Relaxed surfaces of Sc2CuAl3 (P63/mmc)

Miller indices refer to the conventional cell with roughly a = 5.3 Å, c = 8.3 Å. A slab's termination, or an adsorbate's site, needn't be the most stable one. Unless it was free, the lattice is the bulk crystal's, which may come from another functional.

A (10-10) slab with Al2Sc4 beyond the crystal's formula (26 Al, 8 Cu and 20 Sc atoms, net moment 8.2 μB), relaxed in r2SCAN:
54
Lattice="5.3275 0 0 0 16.6135 0 0 0 25.6654" pbc="T T F"
Al 0 2.078 7.384
Sc 2.664 0.562 7.6
Sc 2.664 3.594 7.599
Al 2.664 6.238 8.854
Al 2.664 14.533 8.86
Sc 0 4.689 9.056
Sc 0 7.806 9.058
Sc 0 12.963 9.064
Sc 0 16.079 9.061
Al 1.314 2.077 9.759
Al 4.013 2.077 9.759
Al 1.283 10.384 9.79
Al 4.045 10.384 9.79
Cu 2.664 0.008 10.536
Cu 2.664 4.15 10.524
Cu 2.664 8.33 10.471
Cu 2.664 12.435 10.487
Al 1.328 6.241 11.248
Al 4 6.241 11.248
Al 1.33 14.527 11.25
Al 3.998 14.527 11.25
Sc 0 0.569 12.09
Al 2.664 2.077 12.089
Sc 0 3.594 12.074
Sc 0 8.848 12.094
Al 2.664 10.382 12.094
Sc 0 11.912 12.106
Sc 2.664 4.702 13.559
Al 0 6.231 13.571
Sc 2.664 7.765 13.572
Sc 2.664 13.02 13.591
Al 0 14.536 13.576
Sc 2.664 16.044 13.576
Al 1.334 2.086 14.416
Al 3.993 2.086 14.416
Al 1.336 10.372 14.418
Al 3.991 10.372 14.418
Cu 0 12.463 15.141
Cu 0 16.606 15.129
Cu 0 4.178 15.178
Cu 0 8.283 15.194
Al 1.381 6.229 15.876
Al 3.947 6.229 15.876
Al 1.35 14.536 15.906
Al 3.978 14.536 15.906
Sc 2.664 0.535 16.604
Sc 2.664 3.65 16.602
Sc 2.664 8.807 16.608
Sc 2.664 11.925 16.61
Al 0 2.081 16.805
Al 0 10.376 16.811
Sc 0 13.019 18.066
Sc 0 16.051 18.066
Al 2.664 14.536 18.282

A (10-10) slab with Al8Sc4 beyond the crystal's formula (32 Al, 8 Cu and 20 Sc atoms, net moment 1.6 μB), relaxed in r2SCAN:
60
Lattice="8.3067 0 0 0 10.655 0 0 0 25.6654" pbc="T T F"
Al 2.062 5.312 7.429
Al 2.091 10.639 7.429
Sc 3.455 2.658 7.591
Sc 0.699 7.986 7.591
Al 0.589 2.674 8.007
Al 3.565 8.001 8.007
Al 6.242 2.666 8.694
Al 6.218 7.993 8.694
Sc 7.821 0.021 8.933
Sc 4.639 5.348 8.933
Sc 7.811 5.31 8.951
Sc 4.649 10.637 8.951
Al 2.108 1.294 9.843
Al 2.113 4.034 9.848
Al 2.046 6.621 9.843
Al 2.04 9.362 9.848
Cu 4.131 2.661 10.539
Cu 0.022 7.989 10.539
Cu 0.006 2.666 10.602
Cu 4.147 7.994 10.602
Al 6.225 1.325 11.172
Al 6.219 4.003 11.171
Al 6.235 6.653 11.172
Al 6.241 9.33 11.171
Sc 0.543 0.013 12.089
Sc 0.538 5.317 12.103
Sc 3.61 5.34 12.089
Sc 3.616 10.644 12.103
Al 2.071 2.663 12.157
Al 2.082 7.991 12.157
Al 6.236 0 13.508
Al 6.224 5.328 13.508
Sc 4.691 2.674 13.563
Sc 7.764 2.651 13.576
Sc 4.697 7.979 13.576
Sc 7.769 8.002 13.563
Al 2.082 1.339 14.494
Al 2.066 3.988 14.494
Al 2.072 6.666 14.494
Al 2.087 9.316 14.494
Cu 4.176 0.002 15.127
Cu 4.16 5.325 15.064
Cu 8.285 5.33 15.127
Cu 8.301 10.652 15.064
Al 6.199 1.37 15.822
Al 6.266 3.957 15.817
Al 6.261 6.698 15.822
Al 6.194 9.285 15.817
Sc 0.486 2.643 16.732
Sc 3.658 2.681 16.714
Sc 0.495 8.009 16.714
Sc 3.667 7.971 16.732
Al 2.089 5.326 16.972
Al 2.065 10.653 16.972
Al 4.742 5.317 17.658
Al 7.718 10.645 17.658
Sc 4.852 0.006 18.074
Sc 7.608 5.333 18.074
Al 6.216 2.679 18.237
Al 6.244 8.007 18.237

A (10-10) slab with Al2Sc4 beyond the crystal's formula (14 Al, 4 Cu and 12 Sc atoms, net moment 4.7 μB), relaxed in r2SCAN:
30
Lattice="5.3275 0 0 0 8.3067 0 0 0 25.6654" pbc="T T F"
Al 0 2.077 7.367
Sc 2.664 0.569 7.57
Sc 2.664 3.584 7.57
Al 2.664 6.23 8.834
Sc 0 4.665 9.056
Sc 0 7.795 9.056
Al 1.315 2.077 9.748
Al 4.012 2.077 9.748
Cu 2.664 0.002 10.5
Cu 2.664 4.152 10.5
Al 1.33 6.23 11.267
Al 3.997 6.23 11.267
Sc 0 0.564 12.086
Al 2.664 2.077 12.084
Sc 0 3.59 12.086
Sc 2.664 4.717 13.579
Al 0 6.23 13.581
Sc 2.664 7.743 13.579
Al 1.333 2.077 14.398
Al 3.994 2.077 14.398
Cu 0 4.155 15.165
Cu 0 8.305 15.165
Al 1.349 6.23 15.917
Al 3.979 6.23 15.917
Sc 2.664 0.512 16.61
Sc 2.664 3.641 16.61
Al 0 2.077 16.832
Sc 0 4.723 18.095
Sc 0 7.737 18.095
Al 2.664 6.23 18.298

A (10-10) slab with Al6Sc6 beyond the crystal's formula (30 Al, 8 Cu and 22 Sc atoms, net moment 4.6 μB), relaxed in r2SCAN:
60
Lattice="8.3067 0 0 0 10.655 0 0 0 25.6654" pbc="T T F"
Al 2.077 0.008 7.402
Al 2.069 5.311 7.408
Sc 3.514 2.663 7.61
Sc 0.549 7.988 7.588
Sc 3.564 7.988 7.554
Al 0.616 2.673 7.943
Al 6.258 2.669 8.726
Al 6.213 7.986 8.805
Sc 4.649 0.011 9.033
Sc 7.796 0.042 8.973
Sc 4.65 5.315 9.037
Sc 7.792 5.29 8.997
Al 2.105 1.296 9.834
Al 2.111 4.031 9.839
Al 2.065 6.637 9.768
Al 2.063 9.345 9.765
Cu 4.154 7.993 10.511
Cu 8.305 7.992 10.48
Cu 0.009 2.665 10.559
Cu 4.129 2.659 10.569
Al 6.232 1.333 11.205
Al 6.231 3.996 11.226
Al 6.238 6.654 11.244
Al 6.239 9.327 11.225
Sc 0.551 0.005 12.072
Al 2.061 2.66 12.141
Sc 0.556 5.323 12.086
Sc 3.601 5.332 12.108
Al 2.069 7.992 12.099
Sc 3.599 10.65 12.107
Al 6.245 0.004 13.525
Sc 4.708 2.668 13.558
Sc 7.756 2.659 13.593
Al 6.238 5.327 13.566
Sc 4.705 7.987 13.557
Sc 7.751 7.995 13.579
Al 2.068 3.991 14.441
Al 2.069 6.664 14.421
Al 2.076 9.323 14.44
Al 2.075 1.331 14.46
Cu 4.177 0.004 15.097
Cu 8.298 10.654 15.107
Cu 0.001 5.326 15.185
Cu 4.153 5.326 15.155
Al 6.201 1.367 15.831
Al 6.196 9.288 15.826
Al 6.244 3.974 15.901
Al 6.242 6.682 15.897
Sc 3.658 2.653 16.632
Sc 3.657 8.004 16.628
Sc 0.51 2.621 16.693
Sc 0.515 8.029 16.669
Al 2.093 5.332 16.861
Al 2.048 10.65 16.939
Al 7.691 10.646 17.722
Sc 4.793 0 18.056
Sc 4.742 5.331 18.112
Sc 7.758 5.331 18.077
Al 6.23 2.656 18.263
Al 6.238 8.008 18.257

A (10-10) slab with AlCu3Sc2 beyond the crystal's formula (16 Al, 8 Cu and 12 Sc atoms, net moment 1.5 μB), relaxed in r2SCAN:
36
Lattice="5.3275 0 0 0 8.3067 0 0 0 27.226" pbc="T T F"
Al 2.72 6.23 7.349
Sc 0.082 4.617 7.588
Sc 0.082 7.844 7.588
Al 3.926 2.077 8.224
Cu 1.179 2.077 8.482
Cu 2.686 0.007 9.029
Cu 2.686 4.146 9.029
Al 1.364 6.23 9.73
Al 4.024 6.23 9.715
Al 2.641 2.077 10.526
Sc 5.319 0.537 10.574
Sc 5.319 3.616 10.574
Sc 2.663 4.716 12.097
Al 0.011 6.23 12.063
Sc 2.663 7.744 12.097
Al 1.342 2.077 12.838
Al 3.977 2.077 12.828
Cu 0 0 13.613
Cu 0 4.153 13.613
Al 1.351 6.23 14.398
Al 3.985 6.23 14.388
Sc 2.664 0.562 15.129
Sc 2.664 3.591 15.129
Al 5.316 2.077 15.163
Sc 0.008 4.691 16.652
Al 2.687 6.23 16.7
Sc 0.008 7.77 16.652
Al 1.304 2.077 17.511
Al 3.963 2.077 17.496
Cu 2.642 4.161 18.197
Cu 2.642 8.3 18.197
Cu 4.148 6.23 18.744
Al 1.402 6.23 19.002
Sc 5.245 0.463 19.638
Sc 5.245 3.69 19.638
Al 2.608 2.077 19.877

A (10-10) slab with Al10Sc2 beyond the crystal's formula (34 Al, 8 Cu and 18 Sc atoms, net moment 0.4 μB), relaxed in r2SCAN:
60
Lattice="8.3067 0 0 0 10.655 0 0 0 25.6654" pbc="T T F"
Al 2.17 0.235 7.433
Al 2.177 5.095 7.441
Sc 3.323 7.992 7.553
Al 0.673 2.666 7.921
Al 3.579 2.667 8.028
Al 0.505 7.994 8.029
Al 6.264 2.671 8.689
Al 6.193 7.989 8.664
Sc 7.829 0.045 8.895
Sc 7.828 5.286 8.902
Sc 4.648 0.044 8.95
Sc 4.649 5.288 8.967
Al 2.081 6.604 9.817
Al 2.081 9.38 9.815
Al 2.077 1.292 9.923
Al 2.078 4.039 9.929
Cu 4.118 7.992 10.51
Cu 0.037 2.669 10.596
Cu 0.007 7.989 10.602
Cu 4.122 2.662 10.67
Al 6.241 1.323 11.13
Al 6.225 9.329 11.138
Al 6.238 4.009 11.153
Al 6.223 6.652 11.163
Sc 0.54 5.35 12.088
Sc 3.619 5.335 12.136
Al 2.07 7.993 12.149
Sc 0.535 10.633 12.09
Sc 3.618 10.647 12.107
Al 2.066 2.663 12.202
Al 6.24 0.001 13.463
Al 6.237 5.326 13.516
Sc 4.688 7.984 13.529
Sc 4.688 2.672 13.558
Sc 7.772 2.686 13.575
Sc 7.767 7.969 13.577
Al 2.066 1.34 14.536
Al 2.082 3.99 14.527
Al 2.084 6.667 14.502
Al 2.069 9.309 14.513
Cu 4.184 0.002 14.995
Cu 8.3 5.33 15.063
Cu 8.27 10.65 15.07
Cu 4.188 5.326 15.156
Al 6.23 1.372 15.742
Al 6.229 9.28 15.736
Al 6.226 6.715 15.849
Al 6.226 3.939 15.851
Sc 3.659 2.62 16.715
Sc 3.658 8.031 16.698
Sc 0.478 2.619 16.77
Sc 0.479 8.032 16.763
Al 2.114 5.33 17.002
Al 2.043 10.647 16.976
Al 7.802 5.324 17.636
Al 4.728 10.651 17.637
Al 7.634 10.653 17.745
Sc 4.984 5.327 18.112
Al 6.136 2.429 18.233
Al 6.129 8.224 18.224

A (10-10) slab with Cu8Sc4 beyond the crystal's formula (30 Al, 18 Cu and 24 Sc atoms, net moment 0.5 μB), relaxed in r2SCAN:
72
Lattice="5.3275 0 0 0 16.6135 0 0 0 27.226" pbc="T T F"
Al 2.689 6.315 7.355
Al 2.692 14.453 7.359
Sc 0.059 4.651 7.589
Sc 0.06 16.116 7.592
Sc 0.019 7.926 7.652
Sc 0.021 12.844 7.655
Al 3.926 2.077 8.216
Cu 1.173 2.077 8.471
Cu 1.267 10.384 8.514
Cu 4.085 10.384 8.515
Cu 2.673 -0.001 9.016
Cu 2.672 4.155 9.013
Cu 2.678 8.303 9.088
Cu 2.68 12.465 9.091
Al 1.345 6.231 9.734
Al 4.009 6.221 9.726
Al 1.347 14.537 9.739
Al 4.012 14.547 9.73
Al 2.637 2.077 10.514
Al 2.672 10.384 10.529
Sc 5.315 0.533 10.559
Sc 5.314 3.62 10.561
Sc 0.005 8.851 10.574
Sc 0.008 11.916 10.571
Sc 2.656 4.717 12.095
Al 0.002 6.227 12.067
Sc 2.666 7.751 12.086
Sc 2.671 13.018 12.09
Al 0.01 14.54 12.072
Sc 2.661 16.048 12.1
Al 1.338 2.075 12.828
Al 3.974 2.077 12.82
Al 1.35 10.385 12.84
Al 3.985 10.383 12.841
Cu 0 0 13.613
Cu 5.323 4.15 13.613
Cu 0 8.307 13.613
Cu 0.005 12.464 13.613
Al 1.343 6.23 14.385
Al 3.978 6.228 14.386
Al 1.354 14.536 14.406
Al 3.989 14.538 14.398
Sc 2.667 0.566 15.126
Sc 2.656 3.595 15.136
Sc 2.661 8.862 15.14
Sc 2.671 11.896 15.131
Al 5.317 2.074 15.154
Al 5.325 10.387 15.159
Sc 5.32 4.697 16.655
Al 2.656 6.23 16.697
Sc 5.322 7.763 16.652
Sc 0.013 12.993 16.665
Al 2.691 14.536 16.712
Sc 0.012 16.08 16.667
Al 1.315 2.066 17.496
Al 3.98 2.077 17.487
Al 1.319 10.393 17.5
Al 3.983 10.382 17.492
Cu 2.648 4.149 18.135
Cu 2.649 8.31 18.138
Cu 2.655 0.001 18.21
Cu 2.656 12.458 18.213
Cu 1.243 6.229 18.711
Cu 4.061 6.229 18.712
Cu 4.154 14.537 18.755
Al 1.401 14.537 19.01
Sc 5.267 0.498 19.634
Sc 5.306 3.77 19.571
Sc 5.309 8.688 19.574
Sc 5.269 11.962 19.637
Al 2.635 2.161 19.867
Al 2.638 10.299 19.871

A (10-10) slab with Al6 beyond the crystal's formula (18 Al, 4 Cu and 8 Sc atoms, net moment 3.3 μB), relaxed in r2SCAN:
30
Lattice="5.3275 0 0 0 8.3067 0 0 0 25.6767" pbc="T T F"
Al 1.345 2.289 7.473
Al 3.982 2.289 7.473
Al 2.664 0.023 8.207
Cu 2.664 4.124 8.55
Al 1.319 6.157 8.907
Al 4.008 6.157 8.907
Sc 0 0.483 9.548
Sc 0 3.63 9.745
Al 2.664 2.056 9.838
Al 0 6.26 11.234
Sc 2.664 4.7 11.307
Sc 2.664 7.776 11.325
Al 1.333 2.068 12.093
Al 3.994 2.068 12.093
Cu 0 0 12.838
Cu 0 4.153 12.838
Al 1.333 6.238 13.583
Al 3.994 6.238 13.583
Sc 2.664 0.531 14.352
Al 0 2.046 14.443
Sc 2.664 3.606 14.37
Al 2.664 6.251 15.839
Sc 0 4.677 15.932
Sc 0 7.824 16.129
Al 1.319 2.15 16.77
Al 4.008 2.15 16.77
Cu 2.664 4.183 17.126
Al 2.664 8.284 17.469
Al 1.345 6.018 18.203
Al 3.982 6.018 18.203

A (10-10) slab with Al12 beyond the crystal's formula (36 Al, 8 Cu and 16 Sc atoms, net moment 6.1 μB), relaxed in r2SCAN:
60
Lattice="5.3275 0 0 0 16.6135 0 0 0 25.6767" pbc="T T F"
Al 1.345 2.344 7.478
Al 3.982 2.344 7.478
Al 1.346 10.118 7.457
Al 3.982 10.118 7.457
Al 2.664 0.074 8.188
Al 2.664 12.391 8.177
Cu 2.664 4.169 8.58
Cu 2.664 8.284 8.565
Al 1.327 6.224 8.916
Al 4.001 6.224 8.916
Al 1.316 14.54 8.934
Al 4.012 14.54 8.934
Sc 0 0.546 9.576
Sc 0 11.916 9.559
Sc 0 3.686 9.734
Sc 0 8.769 9.714
Al 2.664 2.075 9.843
Al 2.664 10.381 9.816
Al 0 14.536 11.234
Sc 2.664 4.682 11.345
Al 0 6.232 11.262
Sc 2.664 7.771 11.318
Sc 2.664 13.009 11.282
Sc 2.664 16.069 11.302
Al 1.335 2.063 12.103
Al 3.993 2.063 12.103
Al 1.332 10.395 12.068
Al 3.995 10.395 12.068
Cu 0 0 12.838
Cu 0 4.147 12.84
Cu 0 8.307 12.838
Cu 0 12.466 12.837
Al 1.332 6.218 13.609
Al 3.995 6.218 13.609
Al 1.335 14.551 13.574
Al 3.993 14.551 13.574
Sc 2.664 11.931 14.331
Sc 2.664 0.544 14.374
Al 0 2.078 14.442
Sc 2.664 3.605 14.395
Sc 2.664 8.843 14.359
Al 0 10.382 14.415
Al 2.664 14.538 15.834
Al 2.664 6.232 15.86
Sc 0 12.927 15.943
Sc 0 7.844 15.963
Sc 0 4.697 16.118
Sc 0 16.067 16.101
Al 1.316 2.073 16.743
Al 4.012 2.073 16.743
Al 1.327 10.39 16.761
Al 4.001 10.39 16.761
Cu 2.664 8.33 17.112
Cu 2.664 12.445 17.096
Al 2.664 4.222 17.499
Al 2.664 16.539 17.489
Al 1.346 6.496 18.22
Al 3.982 6.496 18.22
Al 1.345 14.27 18.198
Al 3.982 14.27 18.198
